Relaxed surfaces of HgF2 (P-3m1)

Miller indices refer to the conventional cell with roughly a = 3.7 Å, c = 3.9 Å. A slab's termination, or an adsorbate's site, needn't be the most stable one. Unless it was free, the lattice is the bulk crystal's, which may come from another functional.

A (0001) slab (8 F and 4 Hg atoms), relaxed in r2SCAN+D4:
12
Lattice="3.6667 0 0 -1.8334 3.1755 0 0 0 27.2414" pbc="T T F"
F 1.833 1.058 7.033
Hg 0 0 7.993
F 0 2.117 8.933
F 1.833 1.058 10.801
Hg 0 0 11.745
F 0 2.117 12.689
F 1.833 1.058 14.552
Hg 0 0 15.496
F 0 2.117 16.441
F 1.833 1.058 18.309
Hg 0 0 19.249
F 0 2.117 20.209
